Relaxed crystal structures

DySnSbO6 (P312), relaxed in HSE06:
{"group": "P312", "cell": {"a": 5.278, "c": 4.864}, "sites": [["Dy", "1a", 0, 0, 0], ["Sn", "1d", "1/3", "2/3", 0.5], ["Sb", "1f", "2/3", "1/3", 0.5], ["O", "6l", 0.3616, 0.0108, 0.2759]]}

DyPaO4 (P4/mmm), relaxed in HSE06:
{"group": "P4/mmm", "cell": {"a": 3.772, "c": 5.353}, "sites": [["Dy", "1a", 0, 0, 0], ["Pa", "1d", 0.5, 0.5, 0.5], ["O", "4i", 0, 0.5, 0.2606]]}

DyAsO4 (I41/amd), relaxed in HSE06:
{"group": "I4_1/amd", "origin": 2, "cell": {"a": 7.07, "c": 6.279}, "sites": [["Dy", "4a", 0, 0.75, 0.125], ["As", "4b", 0, 0.25, 0.375], ["O", "16h", 0, 0.0693, 0.2008]]}

DyTiSbO6 (P312), relaxed in HSE06:
{"group": "P312", "cell": {"a": 5.154, "c": 4.864}, "sites": [["Dy", "1a", 0, 0, 0], ["Ti", "1d", "1/3", "2/3", 0.5], ["Sb", "1f", "2/3", "1/3", 0.5], ["O", "6l", 0.0021, 0.3629, 0.2798]]}

DyO(NO3) (Aem2), relaxed in HSE06:
{"group": "Aem2", "cell": {"a": 11.174, "b": 5.406, "c": 5.577}, "sites": [["Dy", "4c", 0.1011, 0.25, 0], ["N", "4c", 0.3002, 0.25, 0.3546], ["O", "4a", 0, 0, 0.2409], ["O", "4c", 0.3935, 0.25, 0.4534], ["O", "8d", 0.2451, 0.0524, 0.2942]]}

DyPSe4 (P-1), relaxed in HSE06:
{"group": "P-1", "cell": {"a": 6.7, "b": 6.915, "c": 8.126, "alpha": 88.54, "beta": 87.23, "gamma": 82.9}, "sites": [["Dy", "2i", 0.2046, 0.2083, 0.0554], ["P", "2i", 0.3091, 0.7549, 0.8202], ["Se", "2i", 0.0881, 0.0111, 0.764], ["Se", "2i", 0.1221, 0.5157, 0.7913], ["Se", "2i", 0.384, 0.7795, 0.0812], ["Se", "2i", 0.4207, 0.2678, 0.3379]]}
